Relaxed point defects in Ba3SrTi4O12 (I4mm)

Each is one defect in a periodic cell, named by the atoms that it adds and removes. Nearby atoms may have rearranged, and its site needn't be the most stable one. Unless it was free, the lattice is the bulk crystal's, which may come from another functional.

One O vacancy (Ba12O47Sr4Ti16), relaxed in r2SCAN:
79
Lattice="-7.9115 7.9115 0 7.9115 7.9115 0 0 -7.9115 -8.1232" pbc="T T T"
Sr -3.923 -3.923 -8.087
Ti -5.921 1.991 -6.439
O -1.993 -3.959 -6.205
O -3.959 -1.993 -6.205
O -0.003 -1.974 -6.196
O 3.949 -2.004 -6.213
O -1.974 -0.003 -6.196
O 1.964 -0.003 -6.161
O 5.945 -0.002 -6.189
O -0.003 1.964 -6.161
O 3.955 1.991 -6.172
O -2.004 3.949 -6.213
O 1.991 3.955 -6.172
O -0.002 5.945 -6.189
Ti -1.975 -1.975 -6.086
Ti 1.968 -1.958 -6.072
O -5.949 0.055 -6.089
O -7.857 1.962 -6.089
O -4.01 1.984 -6.121
Ti -1.958 1.968 -6.072
Ti 1.979 1.979 -6.078
Ti 5.936 1.968 -6.062
O -5.927 3.902 -6.121
Ti -1.983 5.929 -6.095
Ti 1.968 5.936 -6.062
O -1.952 -1.952 -4.206
O 1.949 -1.953 -4.196
O -1.953 1.949 -4.196
O 5.946 1.952 -4.191
O -1.963 5.949 -4.213
O 1.952 5.946 -4.191
Ba -0.03 -3.931 -4.113
Ba -3.931 -0.03 -4.113
Sr -0.018 -0.018 -4.08
Ba 3.961 -0.013 -4.113
O 1.951 1.951 -4.138
Ba -3.924 3.987 -4.119
Ba -0.013 3.961 -4.113
Ba 3.965 3.965 -4.114
Sr -0.08 7.831 -4.071
O -4.013 1.979 -2.186
Ti 1.971 1.971 -2.191
O -5.932 3.899 -2.186
O 1.956 7.971 -2.213
O 0.059 9.868 -2.213
O -0.003 -1.965 -2.141
O -1.965 -0.003 -2.141
O 1.959 -0.007 -2.128
O -0.007 1.959 -2.128
O 3.958 1.985 -2.116
O -1.994 3.953 -2.13
O 1.985 3.958 -2.116
O 5.925 3.955 -2.125
O -3.959 5.918 -2.13
O 3.955 5.925 -2.125
O -0.006 5.951 -2.145
O -1.961 7.905 -2.145
Ti -1.975 1.978 -2.03
Ti -5.934 5.936 -2.03
Ti -1.991 5.921 -2.017
Ti 1.978 5.915 -2.034
Ti 5.932 5.932 -2.024
Ti -1.996 9.89 -2.034
Ti 1.985 9.897 -1.843
Ba -0.02 -0.02 -0.065
O -2.012 2.001 -0.146
O 2.002 2.002 -0.115
Ba -0.022 3.973 -0.071
Sr 3.997 3.997 -0.067
O -5.911 5.9 -0.146
O -2.009 5.903 -0.142
O 1.996 5.917 -0.147
O 5.907 5.907 -0.142
Ba -3.938 7.89 -0.071
O -1.995 9.908 -0.147
Ba -0.02 7.892 -0.043
Ba 3.973 7.893 -0.032
O 2.004 9.916 -0.049
Ba -0.019 11.885 -0.032
